Relaxed structures: Fm-3m Al(111) on P4/mmm MnAl(201)

6 cells of Al(111) on 2 of MnAl(201), with [10-1] along [010]; the film is strained by +3.6% and −0.8% in the plane and −0.9% along its normal. The learned potential PET-MAD placed the film on the substrate, for up to three pairs of terminations. DFT then relaxed up to 6 Å on each side of the interface, with the rest of the substrate held and the rest of the film rigid, and the same atoms of each slab alone.

The interface (Al54Mn18), relaxed in r2SCAN+rVV10:
72
Lattice="2.7903 0 0 0 15.1469 0 0 0 38.4" pbc="T T F"
Al 1.395 1.311 7.207
Al 1.395 8.884 7.207
Mn 0 3.461 7.856
Mn 0 11.035 7.856
Al 1.395 5.612 8.504
Al 1.395 13.185 8.504
Mn 0 0.189 9.153
Mn 0 7.762 9.153
Al 1.395 2.339 9.801
Al 1.395 9.912 9.801
Mn 0 4.489 10.45
Mn 0 12.063 10.45
Al 1.395 6.64 11.098
Al 1.395 14.213 11.098
Mn 0 1.217 11.747
Mn 0 8.79 11.747
Al 1.395 3.367 12.395
Al 1.395 10.94 12.395
Mn 0.002 5.492 13.071
Mn 2.788 13.066 13.071
Al 1.397 0.106 13.67
Al 1.394 7.68 13.67
Mn 0.007 2.247 14.338
Mn 2.783 9.82 14.339
Al 1.403 4.338 15.041
Al 1.387 11.912 15.041
Mn 0.001 6.534 15.589
Mn 2.789 14.108 15.588
Al 1.41 1.135 16.24
Al 1.38 8.709 16.241
Mn 0.025 3.197 17.092
Mn 2.765 10.771 17.093
Al 1.407 5.427 17.536
Al 1.383 13.001 17.535
Mn 2.766 7.561 18.062
Mn 0.024 15.135 18.06
Al 1.435 1.894 19.074
Al 1.355 9.467 19.076
Al 0.063 4.195 19.637
Al 2.726 11.77 19.637
Al 1.38 6.708 20.006
Al 1.41 14.284 20.004
Al 1.752 2.912 21.846
Al 1.034 10.487 21.845
Al 0.323 0.512 22.029
Al 2.466 8.089 22.028
Al 0.471 5.378 22.11
Al 2.307 12.952 22.11
Al 0.691 2.016 24.352
Al 2.086 4.54 24.352
Al 0.691 7.065 24.352
Al 2.086 9.589 24.352
Al 0.691 12.114 24.352
Al 2.086 14.638 24.352
Al 2.086 1.174 26.629
Al 0.691 3.699 26.629
Al 2.086 6.223 26.629
Al 0.691 8.748 26.629
Al 2.086 11.272 26.629
Al 0.691 13.797 26.629
Al 0.695 0.305 28.9
Al 2.09 2.829 28.9
Al 0.695 5.354 28.9
Al 2.09 7.878 28.9
Al 0.695 10.403 28.9
Al 2.09 12.927 28.9
Al 0.695 1.969 31.2
Al 2.09 4.493 31.2
Al 0.695 7.018 31.2
Al 2.09 9.542 31.2
Al 0.695 12.067 31.2
Al 2.09 14.591 31.2

The strained slab of Fm-3m Al(111) alone (Al36), relaxed in r2SCAN+rVV10:
36
Lattice="2.7903 0 0 0 15.1469 0 0 0 25.6" pbc="T T F"
Al 2.082 1.097 6.992
Al 0.686 3.621 6.992
Al 2.082 6.146 6.992
Al 0.686 8.67 6.992
Al 2.082 11.195 6.992
Al 0.686 13.719 6.992
Al 0.686 0.236 9.34
Al 2.081 2.761 9.34
Al 0.686 5.285 9.34
Al 2.081 7.81 9.34
Al 0.686 10.334 9.34
Al 2.081 12.859 9.34
Al 0.686 1.909 11.661
Al 2.082 4.434 11.661
Al 0.686 6.958 11.661
Al 2.082 9.482 11.661
Al 0.686 12.007 11.661
Al 2.082 14.531 11.661
Al 2.082 1.068 13.938
Al 0.686 3.592 13.938
Al 2.082 6.117 13.938
Al 0.686 8.641 13.938
Al 2.082 11.165 13.938
Al 0.686 13.69 13.938
Al 0.69 0.198 16.209
Al 2.085 2.722 16.209
Al 0.69 5.247 16.209
Al 2.085 7.771 16.209
Al 0.69 10.296 16.209
Al 2.085 12.82 16.209
Al 0.69 1.862 18.509
Al 2.085 4.387 18.509
Al 0.69 6.911 18.509
Al 2.085 9.435 18.509
Al 0.69 11.96 18.509
Al 2.085 14.485 18.509

The interface (Al54Mn18), relaxed in r2SCAN+rVV10:
72
Lattice="2.7903 0 0 0 15.1469 0 0 0 38.4" pbc="T T F"
Mn 0 6.734 7.146
Mn 0 14.307 7.146
Al 1.395 1.311 7.795
Al 1.395 8.884 7.795
Mn 0 3.461 8.443
Mn 0 11.035 8.443
Al 1.395 5.612 9.091
Al 1.395 13.185 9.091
Mn 0 0.189 9.74
Mn 0 7.762 9.74
Al 1.395 2.339 10.389
Al 1.395 9.912 10.389
Mn 0 4.489 11.037
Mn 0 12.063 11.037
Al 1.395 6.64 11.685
Al 1.395 14.213 11.685
Mn 0 1.217 12.334
Mn 0 8.79 12.334
Al 1.391 3.33 13.019
Al 1.399 10.903 13.019
Mn 2.785 5.494 13.617
Mn 0.006 13.068 13.617
Al 1.397 0.105 14.247
Al 1.393 7.679 14.247
Mn 2.781 2.188 15.021
Mn 0.01 9.762 15.022
Al 1.375 4.36 15.583
Al 1.415 11.934 15.584
Mn 2.776 6.566 16.093
Mn 0.014 14.14 16.093
Al 1.379 0.998 17.014
Al 1.411 8.572 17.014
Mn 2.732 3.229 17.625
Mn 0.058 10.802 17.626
Al 1.35 5.587 17.974
Al 1.441 13.16 17.974
Al 1.265 2.106 19.663
Al 0.073 7.274 19.696
Al 1.525 9.679 19.663
Al 2.719 14.848 19.696
Al 2.618 4.481 20.013
Al 0.172 12.053 20.014
Al 2.169 1.05 22.126
Al 0.616 8.625 22.126
Al 0.921 3.531 22.197
Al 2.079 6.13 22.156
Al 1.866 11.105 22.197
Al 0.705 13.703 22.157
Al 0.695 0.197 24.467
Al 2.09 2.722 24.467
Al 0.695 5.246 24.467
Al 2.09 7.771 24.467
Al 0.695 10.295 24.467
Al 2.09 12.82 24.467
Al 0.695 1.88 26.744
Al 2.09 4.405 26.744
Al 0.695 6.929 26.744
Al 2.09 9.454 26.744
Al 0.695 11.978 26.744
Al 2.09 14.502 26.744
Al 2.094 1.01 29.015
Al 0.699 3.535 29.015
Al 2.094 6.059 29.015
Al 0.699 8.584 29.015
Al 2.094 11.108 29.015
Al 0.699 13.633 29.015
Al 0.699 0.15 31.315
Al 2.094 2.675 31.315
Al 0.699 5.199 31.315
Al 2.094 7.724 31.315
Al 0.699 10.248 31.315
Al 2.094 12.773 31.315
